Relaxed structures: amorphous SiO2/HfO2 with an oxide layer of 75% Ce and 25% Zr

Each slab has the added oxide between SiO2 below and HfO2 above. Learned potentials melted, quenched and relaxed it. DFT then relaxed only its middle, for up to 12 steps.

A slab (Ce6Hf24O112Si24Zr2), relaxed in r2SCAN:
168
Lattice="10.5 0 0 0 10.5 0 0 0 29" pbc="T T F"
O 6.786 10.088 5.012
O 1.712 0.873 5.141
O 9.535 0.22 5.217
O 4.285 0.281 5.205
O 4.627 8.132 5.271
O 4.343 5.45 5.519
O 7.779 2.079 5.571
O 3.583 2.873 5.564
O 2.183 6.984 5.587
Si 5.308 9.598 5.623
Si 8.001 0.454 5.75
Si 3.167 1.306 5.773
O 9.868 6.897 5.896
Si 0.483 0.132 5.952
Si 3.774 6.914 5.983
O 8.024 4.979 6.163
O 0.832 9.074 6.225
Si 4.42 4.039 6.347
Si 0.841 7.464 6.375
Si 7.532 3.424 6.495
O 5.934 3.531 6.553
Si 8.569 6.41 6.786
O 7.524 7.674 7.028
O 5.565 9.463 7.22
O 7.997 10.326 7.279
O 0.487 0.898 7.399
O 3.092 1.121 7.378
O 3.866 6.94 7.628
O 8.294 2.97 7.847
Si 7.041 9.083 7.781
O 3.903 4.361 7.861
O 1.005 6.893 7.898
Si 1.804 0.98 8.344
O 9.058 6.115 8.296
Si 3.947 5.738 8.734
Si 10.228 7.063 8.915
O 9.845 8.655 8.911
Si 8.451 2.025 9.186
O 1.534 10.149 9.265
O 1.726 2.219 9.363
O 6.935 9.166 9.39
O 9.541 0.793 9.518
O 7.028 1.337 9.587
O 5.317 5.845 9.663
Si 10.46 9.93 9.73
O 2.754 5.802 9.825
O 8.884 3.238 10.158
O 10.447 6.647 10.431
Si 6.776 10.437 10.434
Si 1.858 2.263 10.996
O 5.28 10.488 11.059
O 3.328 1.677 11.332
Si 2.701 5.183 11.327
Si 5.644 5.612 11.263
O 0.042 9.555 11.311
O 1.896 3.825 11.363
O 6.933 4.618 11.407
Si 8.375 3.834 11.553
O 7.879 10.327 11.587
O 0.624 1.649 11.8
O 4.222 5.024 11.868
Si 10.493 6.082 11.923
Si 4.255 0.637 12.149
O 9.551 4.817 12.077
O 5.898 6.988 12.115
O 1.636 6.108 12.199
Zr 9.506 0.606 12.45
O 8.355 2.549 12.532
O 3.196 10.044 12.755
Ce 1.625 8.724 13.002
O 10.011 7.143 13.06
O 4.967 1.299 13.437
O 3.631 7.469 13.506
Si 5.268 7.67 13.471
O 5.622 9.188 13.831
O 0.338 10.157 13.908
O 8.498 0.563 14.252
Ce 6.806 2.412 14.269
O 6.428 4.2 14.365
Si 10.18 6.856 14.721
O 5.72 6.846 14.843
O 1.164 7.524 14.893
O 10.158 5.279 15.039
O 8.996 7.709 15.416
Ce 4.613 10.392 15.456
Ce 3.347 6.784 15.729
Ce 9.787 0.237 15.847
O 3.088 1.322 15.786
O 0.32 2.142 16.061
O 8.318 2.397 16.093
Hf 7.194 7.091 16.2
O 3.16 8.859 16.238
O 5.985 1.363 16.32
Hf 9.64 3.914 16.421
O 2.328 5.28 16.401
O 8.015 5.28 16.687
O 6.75 8.984 16.748
Ce 2.078 1.916 17.477
O 0.77 10.347 17.598
Hf 7.241 1.916 17.801
O 5.909 6.544 17.815
O 0.53 4.036 17.898
O 8.691 0.268 18.053
O 0.782 7.178 18.116
O 3.37 0.067 18.227
O 3.299 7.086 18.182
O 8.631 3.512 18.322
O 3.196 3.711 18.319
O 8.345 7.31 18.388
Hf 2.098 8.877 18.353
O 6.1 3.426 18.517
Hf 1.978 5.436 18.486
Hf 7.373 9.187 18.633
Hf 7.312 5.21 18.656
O 6.289 0.537 18.955
O 0.744 1.9 19.515
Hf 10.052 0.262 19.704
Zr 4.746 7.029 19.655
Hf 9.977 7.212 19.695
Hf 4.569 0.02 19.804
Hf 10.051 3.578 19.783
Hf 4.548 3.728 19.774
O 5.826 8.731 19.785
O 0.676 9.015 19.844
O 0.619 5.416 20.011
O 5.866 5.393 20.108
O 3.812 1.882 20.25
O 3.33 5.419 20.197
O 8.648 5.386 20.189
O 3.329 8.83 20.157
O 8.698 9.045 20.225
O 8.77 1.868 20.279
O 9.857 0.148 21.882
O 4.608 0.15 21.884
O 9.859 3.649 21.881
O 4.608 3.653 21.885
O 9.857 7.148 21.881
O 4.608 7.152 21.883
O 7.329 0.149 22.077
O 2.08 0.151 22.079
O 2.079 3.649 22.08
O 7.33 3.648 22.078
O 7.329 7.148 22.077
O 2.08 7.151 22.078
Hf 3.192 1.9 22.368
Hf 8.442 1.899 22.364
Hf 3.193 5.402 22.368
Hf 8.443 5.399 22.364
Hf 3.194 8.901 22.366
Hf 8.442 8.899 22.364
Hf 0.606 0.148 23.468
Hf 5.856 0.148 23.468
Hf 0.605 3.648 23.467
Hf 5.857 3.649 23.469
Hf 0.605 7.148 23.467
Hf 5.856 7.148 23.468
O 4.559 1.902 23.842
O 9.808 1.902 23.839
O 4.559 5.405 23.843
O 9.809 5.401 23.84
O 4.559 8.902 23.843
O 9.808 8.9 23.839
O 1.75 1.898 23.891
O 7.001 1.899 23.89
O 1.749 5.399 23.89
O 7.001 5.398 23.889
O 1.75 8.899 23.891
O 7.002 8.898 23.887

A slab (Ce6Hf24O112Si24Zr2), relaxed in r2SCAN:
168
Lattice="10.5 0 0 0 10.5 0 0 0 29" pbc="T T F"
O 10.209 9.089 5.266
O 5.078 9.391 5.331
O 7.659 10.104 5.256
O 9.969 1.146 5.353
O 5.818 1.536 5.371
O 4.571 6.675 5.447
O 2.568 8.235 5.466
O 1.618 2.688 5.616
Si 6.171 0 5.832
O 4.926 4.071 5.817
Si 9.177 10.267 5.786
O 2.42 5.132 5.857
Si 4.148 8.184 5.92
O 7.561 3.459 6.005
Si 1.2 8.951 5.98
O 1.77 10.483 5.992
Si 0.911 1.338 6.122
Si 6.017 2.934 6.21
Si 4.015 5.354 6.235
Si 1.333 4.062 6.451
O 10.188 4.301 6.457
Si 8.727 3.839 7.095
O 0.701 8.116 7.284
O 9.097 10.41 7.426
O 6.209 0.022 7.462
O 4.386 8.223 7.543
O 0.667 1.459 7.722
O 5.759 2.565 7.781
O 4.184 5.686 7.844
O 1.819 3.884 7.972
O 8.077 5.046 7.956
O 8.884 2.545 8.068
Si 9.695 1.157 8.312
Si 5.887 1.155 8.572
Si 4.749 7.035 8.603
O 0.701 6.129 8.826
O 6.361 6.863 8.813
Si 0.97 7.788 8.819
Si 7.475 5.793 9.236
Si 1.473 4.784 9.326
O 2.45 7.993 9.342
O 4.543 0.907 9.471
O 7.075 1.093 9.627
O 9.629 0.847 9.885
O 8.651 6.547 10.018
O 10.474 8.36 9.961
O 6.724 4.763 10.231
O 4.543 7.232 10.232
O 2.65 5.488 10.274
O 0.768 3.825 10.42
Si 2.978 7.039 10.545
O 2.326 1.796 10.614
Si 8.277 1.344 10.653
Si 3.655 0.897 10.847
O 8.387 2.885 11.034
Si 9.578 7.436 10.985
O 3.163 9.87 11.147
Si 1.465 2.821 11.539
Si 7.351 4.013 11.538
O 8.49 8.386 11.787
O 7.985 0.49 11.969
O 2.629 7.547 12.024
O 10.406 6.654 12.127
O 4.348 1.353 12.235
O 6.149 3.426 12.401
O 8.17 5.106 12.355
O 0.36 2.168 12.504
O 2.539 3.635 12.493
Si 3.036 9.108 12.571
Ce 5.966 7.302 12.716
Si 8.404 9.678 12.799
O 4.633 5.891 13.072
O 4.522 8.951 13.214
O 9.784 10.065 13.515
Ce 2.343 5.586 13.603
O 1.916 9.572 13.57
Ce 4.601 2.915 13.71
O 7.145 9.26 13.715
Zr 9.263 5.921 13.805
O 7.328 6.65 14.152
Zr 10.151 1.46 14.262
O 0.396 4.843 14.478
O 6.39 1.483 14.673
O 8.694 2.767 14.73
O 9.971 7.563 14.862
O 3.433 4.38 15.004
O 2.432 7.213 14.952
O 1.336 1.174 15.215
Ce 5.654 9.954 15.222
Ce 0.744 9.009 15.338
O 6.339 3.98 15.371
Si 7.261 2.628 15.475
O 5.559 7.754 15.556
O 4.023 2.035 15.828
O 8.652 5.361 15.799
O 9.277 0.213 15.926
Hf 6.687 5.941 15.963
O 3.632 9.593 16.032
Hf 10.445 4.825 16.517
Hf 3.695 7.512 16.523
Hf 2.654 0.923 16.725
O 4.821 5.709 16.938
O 7.413 2.155 17.036
O 1.908 5.18 17.047
Hf 3.623 3.884 17.076
O 10.237 3.127 17.297
O 1.029 10.243 17.34
O 6.491 9.97 17.404
O 2.01 7.849 17.59
Hf 8.444 0.249 17.654
O 2.257 2.51 17.867
O 7.189 6.348 17.873
O 5.142 3.122 18.096
O 10.173 6.081 18.124
O 4.502 7.857 18.432
O 9.094 9.007 18.468
O 3.529 10.328 18.645
Hf 1.718 6.034 18.914
O 8.913 1.68 19.02
Hf 6.767 2.652 18.985
O 3.564 5.267 19.036
Hf 1.721 9.512 19.016
Hf 0.329 2.517 19.122
Hf 5.413 6.093 19.076
Hf 5.364 9.6 19.134
Ce 8.794 7.178 19.308
O 6.339 0.829 19.714
O 1.121 0.8 19.775
O 0.984 4.328 19.752
O 6.67 4.514 19.77
O 1.077 7.773 19.839
O 6.532 7.893 19.81
O 5.036 2.623 21.401
O 10.285 2.621 21.397
O 5.039 6.122 21.4
O 10.291 6.124 21.4
O 5.039 9.625 21.402
O 10.288 9.626 21.4
O 2.314 2.623 21.599
O 7.565 2.622 21.597
O 2.318 6.121 21.598
O 7.567 6.122 21.595
O 2.317 9.623 21.598
O 7.566 9.623 21.604
Hf 1.203 0.872 21.883
Hf 6.454 0.872 21.887
Hf 1.204 4.372 21.884
Hf 6.453 4.372 21.884
Hf 1.205 7.872 21.884
Hf 6.455 7.872 21.886
Hf 3.789 2.622 22.988
Hf 9.04 2.621 22.985
Hf 3.791 6.121 22.987
Hf 9.04 6.121 22.985
Hf 3.791 9.623 22.987
Hf 9.043 9.621 22.988
O 2.646 0.873 23.41
O 5.087 0.874 23.359
O 7.897 0.874 23.412
O 10.339 0.873 23.357
O 2.644 4.373 23.413
O 5.086 4.371 23.357
O 7.895 4.372 23.408
O 10.336 4.372 23.355
O 2.647 7.873 23.409
O 5.088 7.871 23.358
O 7.896 7.87 23.412
O 10.338 7.874 23.356

A slab (Ce6Hf24O112Si24Zr2), relaxed in r2SCAN:
168
Lattice="10.5 0 0 0 10.5 0 0 0 30" pbc="T T F"
O 7.376 3.233 5.268
O 6.539 0.26 5.676
Si 7.037 1.801 6.053
O 9.09 5.178 6.168
O 6.461 5.6 6.222
Si 7.638 4.477 6.309
O 8.537 1.467 6.581
O 10.352 9.984 6.637
O 4.227 7.091 6.682
O 6.605 8.215 6.74
O 5.668 2.308 6.793
O 0.634 2.072 6.861
O 10.481 7.232 6.896
Si 6.073 9.755 6.892
O 4.453 9.65 7.029
Si 5.798 6.813 7.051
Si 9.944 0.983 7.167
O 2.06 8.692 7.163
O 3.15 3.108 7.258
O 0.946 4.693 7.27
Si 10.15 5.696 7.293
Si 0.469 8.68 7.413
Si 3.575 8.362 7.499
Si 1.544 3.213 7.599
O 7.687 3.846 7.807
Si 4.573 2.698 7.919
O 6.627 10.364 8.308
O 5.784 6.479 8.658
O 9.738 0.863 8.768
O 5.279 3.87 8.833
O 9.519 5.755 8.787
O 4.537 1.378 8.874
O 0.088 8.867 8.995
O 3.736 7.984 9.088
O 1.504 2.949 9.187
Si 6.876 3.673 9.191
Si 5.978 0.838 9.44
O 7.043 2.084 9.618
Si 4.947 7.202 9.839
Si 10.327 10.271 9.812
O 1.232 0.458 10.276
Si 1.359 2.068 10.529
O 7.336 4.387 10.526
O 5.896 8.291 10.522
O 5.834 0.293 10.94
O 4.439 6.215 10.994
O 9.249 10.247 11.001
O 10.476 2.695 11.079
Ce 10.47 5.779 11.054
O 8.462 6.735 11.327
O 2.514 2.327 11.612
Ce 8.562 2.143 11.675
Si 5.746 9.359 11.714
Si 7.749 5.371 11.794
O 1.697 4.832 11.869
O 4.243 4.071 12.345
O 9.005 4.516 12.393
Si 2.663 3.691 12.521
Si 4.811 5.576 12.453
O 4.39 9.192 12.556
O 6.429 5.552 12.659
O 6.952 9.183 12.703
O 0.148 7.246 12.851
Ce 8.946 9.103 13.068
O 7.802 1.825 13.321
O 10.384 0.51 13.467
O 4.267 6.372 13.714
O 2.517 10.473 13.761
Si 3.893 9.623 14.042
O 2.447 3.394 14.096
Si 1.043 10.408 14.407
Si 0.152 7.314 14.507
O 0.716 8.867 14.746
O 4.856 0.212 14.783
O 8.291 10.109 14.769
O 9.082 7.559 14.886
O 3.757 8.476 15.194
O 5.082 4.209 15.268
O 0.881 6.173 15.286
Ce 9.084 1.888 15.374
Ce 3.905 2.242 15.383
O 10.386 3.488 15.74
Hf 4.723 6.463 15.664
O 1.032 0.808 15.767
O 7.581 3.343 15.755
Zr 1.416 4.524 16.311
O 6.073 7.97 16.345
Si 6.241 3.894 16.413
Ce 8.075 9.059 16.578
O 2.857 3.196 16.749
O 3.159 5.993 16.735
O 6.485 0.088 16.882
O 3.162 0.515 16.901
O 9.345 0.503 16.928
O 6.293 5.468 16.913
Zr 4.735 9.564 16.864
Si 1.631 0.751 17.341
O 5.619 2.73 17.39
O 0.989 2.025 18.154
O 4.149 8.072 18.246
O 1.015 10.092 18.333
O 1.052 4.881 18.371
O 8.311 7.503 18.424
O 8.223 2.229 18.648
O 1.108 7.44 18.645
O 4.785 0.006 18.734
O 8.302 5 18.703
Hf 6.493 1.081 18.764
Hf 2.921 6.457 18.821
O 8.111 10.149 18.787
Hf 9.81 0.994 18.945
O 4.694 5.339 18.933
Hf 6.596 6.157 18.865
Hf 9.951 6.333 19.086
O 3.023 2.625 19.992
O 6.284 7.812 20.021
O 6.238 2.614 20.134
Hf 1.29 3.572 20.063
Hf 1.234 8.961 20.144
Hf 4.515 9.114 20.145
Hf 8.199 3.623 20.161
Hf 4.586 3.774 20.201
Hf 8.064 8.829 20.234
O 10.045 2.538 20.311
O 2.937 7.75 20.405
O 2.74 5.104 20.548
O 9.865 7.771 20.471
O 10.001 5.044 20.623
O 6.589 5.094 20.608
O 2.826 10.233 20.64
O 6.451 10.331 20.64
O 9.992 10.293 20.587
O 1.173 3.908 22.268
O 4.668 3.908 22.267
O 8.17 3.913 22.262
O 1.168 9.159 22.265
O 4.676 9.16 22.263
O 8.167 9.161 22.265
O 8.171 1.189 22.45
O 1.169 1.184 22.465
O 4.673 1.184 22.459
O 1.173 6.434 22.461
O 4.67 6.436 22.457
O 8.17 6.436 22.458
Hf 2.92 0.071 22.748
Hf 6.423 0.069 22.748
Hf 9.918 0.071 22.749
Hf 6.419 5.32 22.748
Hf 9.92 5.322 22.748
Hf 2.921 5.319 22.753
Hf 4.672 2.653 23.85
Hf 8.17 2.655 23.844
Hf 1.171 7.905 23.848
Hf 4.672 7.905 23.848
Hf 8.169 7.906 23.849
Hf 1.17 2.657 23.852
O 2.92 3.947 24.227
O 6.419 3.946 24.218
O 9.919 3.949 24.22
O 2.921 9.198 24.217
O 6.42 9.197 24.224
O 9.915 9.198 24.221
O 2.922 1.506 24.276
O 6.425 1.504 24.273
O 9.916 1.507 24.276
O 2.922 6.757 24.276
O 6.419 6.755 24.275
O 9.92 6.757 24.274

A slab (Ce6Hf24O112Si24Zr2), relaxed in r2SCAN:
168
Lattice="10.5 0 0 0 10.5 0 0 0 29" pbc="T T F"
O 6.931 1.698 5.038
O 6.355 4.455 5.268
O 7.755 9.486 5.263
O 8.863 3.273 5.387
O 6.727 7.056 5.537
O 9.401 7.14 5.625
Si 7.271 3.165 5.682
Si 6.895 0.259 5.84
O 5.298 10.439 5.842
O 0.881 2.665 5.875
Si 8.002 7.991 5.924
O 4.234 6.1 5.952
Si 5.842 5.8 6.083
O 1.516 6.285 6.091
O 3.029 1.208 6.46
Si 10.006 3.238 6.524
O 3.01 3.944 6.483
Si 10.464 6.344 6.631
Si 2.876 5.554 6.676
Si 2.219 2.569 6.794
Si 4.367 0.51 7.046
O 10.113 4.796 6.97
O 7.133 3.147 7.295
O 7.339 0.576 7.399
O 8.03 8.326 7.509
O 6.109 5.636 7.67
O 9.803 2.257 7.843
O 5.075 1.674 7.948
O 4.183 9.731 8.008
O 10.271 7.116 8.055
Si 6.678 1.872 8.165
O 2.779 5.827 8.276
O 1.797 2.549 8.374
Si 8.895 7.682 8.714
O 5.702 7.976 8.846
Si 0.421 1.924 8.956
Si 6.237 6.484 9.03
O 0.47 0.318 9.168
O 7.841 6.587 9.406
Si 4.755 9.14 9.382
O 7.189 1.993 9.69
O 9.172 8.89 9.747
Si 3.451 5.546 9.765
O 5.073 5.817 9.961
O 0.101 2.685 10.325
O 3.317 4.006 10.264
Si 10.452 9.736 10.257
O 5.663 10.122 10.297
O 3.607 8.709 10.406
O 1.047 8.58 10.483
O 2.597 6.441 10.81
Si 2.378 8 11.174
Si 6.888 2.19 11.261
O 5.534 3.027 11.395
Si 3.998 3.464 11.641
O 10.201 0.024 11.664
Si 5.908 9.913 11.896
O 8.115 2.759 12.136
O 6.779 0.801 12.179
O 3.142 2.178 12.159
Ce 10.337 3.185 12.294
O 6.735 8.619 12.338
O 0.584 5.297 12.377
O 3.909 4.607 12.786
O 2.189 8.286 12.766
O 4.582 10.014 12.795
O 9.42 7.487 13.133
Si 10.108 6.058 13.403
O 8.93 4.898 13.591
Ce 0.256 9.661 13.569
Si 2.752 1.946 13.746
O 2.126 0.458 13.848
O 1.571 3.098 13.983
Hf 7.825 1.421 14.1
O 9.819 2.077 14.078
Hf 7.572 8.104 14.113
O 8.503 9.968 14.097
Ce 2.67 5.159 14.393
Ce 3.726 9.187 14.522
O 6.935 3.343 14.735
O 3.924 2.327 14.768
Si 7.837 4.698 14.831
O 6.922 6.043 14.756
O 0.513 6.168 14.762
O 3.733 6.931 14.824
O 6.202 0.864 15.033
O 5.879 8.407 15.21
O 0.886 8.987 15.439
O 8.677 7.987 15.84
O 8.672 1.412 16.096
Hf 0.028 2.658 16.059
O 8.789 4.562 16.122
Zr 5.46 2.34 16.175
O 4.28 4.801 16.24
Hf 5.382 6.613 16.228
O 1.736 4.162 16.433
O 0.98 1.088 16.456
Zr 10.435 7.202 16.479
O 3.5 10.069 16.471
Ce 8.137 10.095 17.148
Si 3.111 4.27 17.343
O 1.705 7.62 17.436
O 5.92 0.818 17.529
O 4.328 7.606 17.534
Hf 1.421 9.786 17.459
O 3.657 2.745 17.605
O 6.637 5.989 17.747
O 6.651 3.227 17.764
O 9.855 3.103 17.94
O 10.006 8.83 17.919
O 9.926 6.027 18.016
O 6.648 8.746 18.053
Hf 4.785 9.625 18.118
Hf 8.232 4.504 18.228
O 3.012 5.318 18.571
O 2.874 9.523 18.846
O 0.819 0.536 18.997
O 8.272 0.726 18.987
Hf 2.908 7.285 19.14
Hf 6.403 1.892 19.405
Ce 2.965 1.628 19.517
Hf 9.96 1.879 19.544
Hf 6.638 7.207 19.46
Hf 9.81 7.31 19.568
O 4.903 0.416 19.702
O 8.185 5.862 19.765
O 4.764 8.016 19.942
O 1.231 2.9 20.043
O 4.773 2.961 20.041
O 8.162 3.124 19.959
O 1.172 7.877 20.043
O 8.201 8.393 20.036
O 2.965 1.81 21.666
O 6.467 1.81 21.666
O 9.963 1.804 21.663
O 2.959 7.059 21.664
O 6.465 7.061 21.661
O 9.968 7.054 21.662
O 2.965 4.335 21.855
O 6.464 4.336 21.852
O 9.964 4.33 21.858
O 2.965 9.585 21.855
O 6.464 9.587 21.853
O 9.966 9.581 21.855
Hf 1.215 3.216 22.147
Hf 4.714 3.219 22.147
Hf 8.213 3.217 22.148
Hf 1.214 8.465 22.148
Hf 4.713 8.471 22.144
Hf 8.214 8.468 22.143
Hf 2.965 0.552 23.247
Hf 6.465 0.553 23.246
Hf 9.965 0.55 23.246
Hf 2.964 5.803 23.246
Hf 6.465 5.804 23.243
Hf 9.965 5.802 23.246
O 1.212 1.842 23.618
O 4.715 1.844 23.618
O 8.215 1.844 23.622
O 1.212 7.092 23.623
O 4.713 7.095 23.614
O 8.214 7.095 23.614
O 1.216 4.651 23.673
O 4.715 4.654 23.672
O 8.211 4.654 23.673
O 1.215 9.901 23.674
O 4.716 9.902 23.674
O 8.213 9.902 23.669

A slab (Ce6Hf24O112Si24Zr2), relaxed in r2SCAN:
168
Lattice="10.5 0 0 0 10.5 0 0 0 30" pbc="T T F"
O 0.493 5.216 5.399
O 2.573 7.153 5.586
O 10.473 7.84 5.841
O 10.097 2.412 6.002
Si 1.056 6.641 6.024
O 5.292 7.533 6.106
O 3.752 9.564 6.138
O 7.954 8.522 6.252
Si 0.107 3.94 6.39
Si 3.743 7.962 6.439
O 7.368 5.939 6.466
O 5.491 1.182 6.605
Si 6.806 7.455 6.722
O 10.063 10.273 6.729
Si 9.496 8.738 6.794
O 2.925 1.389 6.877
Si 4.159 0.345 7.031
O 8.011 1.134 7.138
Si 9.605 1.288 7.11
O 1.523 3.655 7.095
O 6.892 3.44 7.259
O 9.396 4.462 7.328
Si 6.64 1.864 7.536
Si 7.82 4.749 7.492
O 1.114 6.364 7.616
Si 2.595 2.684 7.768
O 3.295 7.754 8.003
O 3.906 3.559 8.087
O 6.683 7.696 8.334
O 9.544 8.254 8.355
O 10.08 1.79 8.604
O 5.128 5.672 8.555
O 4.412 10.347 8.567
Si 2.109 6.927 8.748
O 7.615 5.301 9.01
O 6.284 1.548 9.101
O 2.072 2.208 9.204
Si 4.027 4.717 9.208
Si 6.416 6.373 9.218
O 2.705 5.616 9.517
O 1.301 7.943 9.719
Si 0.535 2.333 9.782
Si 10.169 8.063 9.845
Si 5.2 0.425 9.85
O 0.085 3.875 10.098
O 4.835 4.136 10.516
O 9.773 6.587 10.47
O 5.331 9.516 10.646
O 9.701 9.351 10.731
O 6.404 6.693 10.789
O 0.287 1.311 11.006
Si 9.957 5.048 11.047
O 8.123 1.176 11.14
O 4.861 1.437 11.056
Ce 6.498 2.785 11.316
Si 9.495 0.362 11.407
O 8.51 4.61 11.629
Si 4.743 9.334 12.147
O 0.542 5.123 12.26
O 4.362 7.741 12.349
O 3.34 10.125 12.486
Ce 7.015 5.964 12.679
O 9.628 0.15 13.027
O 6.513 3.657 13.25
O 5.883 9.757 13.175
Si 1.048 5.466 13.725
O 2.363 6.495 13.661
Si 3.971 6.881 13.66
O 2.149 1.771 13.781
O 4.936 5.613 13.754
Si 2.787 0.257 13.866
O 7.451 7.509 13.953
O 1.513 9.86 14.404
O 10.461 6.383 14.508
O 1.508 4.16 14.561
Hf 6.476 9.052 14.921
O 3.967 0.332 14.96
O 4.206 7.865 14.951
Ce 9.835 0.201 15.051
Si 2.186 2.78 15.061
O 7.818 10.458 15.281
Ce 5.817 4.17 15.477
O 7.812 5.091 15.54
Ce 1.496 7.934 15.547
O 3.671 2.927 15.696
O 10.014 8.699 15.915
Zr 8.941 6.597 16.131
O 1.188 2.06 16.214
O 7.419 8.018 16.46
O 6.175 2.279 16.61
O 5.243 5.813 16.63
Hf 4.58 1.07 16.703
O 2.568 6.408 16.67
O 5.369 9.46 16.718
O 2.596 9.115 17.023
O 10.457 5.761 17.098
Hf 4.325 7.498 17.054
Si 1.474 1.987 17.883
O 3.042 1.479 17.966
Ce 7.238 9.251 18.302
O 8.413 0.657 18.351
Hf 1.556 5.763 18.359
O 8.467 7.052 18.409
O 0.715 0.615 18.487
O 0.877 3.406 18.457
O 5.635 0.706 18.563
O 8.398 4.03 18.62
O 5.793 7.442 18.631
O 5.863 4 18.726
O 0.635 7.676 18.655
Zr 7.142 2.31 18.823
O 3.159 7.436 18.911
Hf 1.858 9.228 18.91
Hf 7.144 5.636 19.11
O 3.118 4.861 19.219
O 8.671 9.192 20.032
Hf 9.763 0.549 20.103
Hf 9.892 3.826 20.109
Hf 9.682 7.405 20.101
Hf 4.487 0.73 20.247
Hf 4.45 3.929 20.187
O 3.375 9.547 20.158
O 8.56 2.207 20.334
O 0.554 5.655 20.331
Hf 4.638 7.751 20.251
O 3.384 2.284 20.45
O 5.973 2.236 20.62
O 8.461 5.748 20.581
O 5.642 5.833 20.631
O 5.882 9.291 20.596
O 0.623 9.359 20.61
O 0.491 2.198 20.702
O 4.694 0.52 22.282
O 9.944 0.517 22.277
O 4.694 4.024 22.284
O 9.945 4.018 22.274
O 4.693 7.52 22.284
O 9.943 7.517 22.274
O 1.974 0.516 22.481
O 7.223 0.516 22.468
O 1.975 4.015 22.478
O 7.224 4.016 22.469
O 1.974 7.518 22.479
O 7.22 7.514 22.476
Hf 0.861 2.266 22.763
Hf 6.109 2.266 22.759
Hf 0.861 5.766 22.759
Hf 6.106 5.764 22.767
Hf 0.86 9.266 22.762
Hf 6.108 9.266 22.762
Hf 3.448 0.516 23.869
Hf 8.694 0.514 23.86
Hf 3.446 4.016 23.87
Hf 8.697 4.014 23.859
Hf 3.446 7.516 23.871
Hf 8.697 7.513 23.86
O 4.744 2.27 24.236
O 9.992 2.269 24.234
O 4.743 5.767 24.246
O 9.992 5.764 24.231
O 4.745 9.269 24.24
O 9.993 9.263 24.234
O 2.301 2.267 24.295
O 7.55 2.264 24.283
O 2.3 5.767 24.29
O 7.551 5.762 24.288
O 2.302 9.267 24.294
O 7.552 9.267 24.283
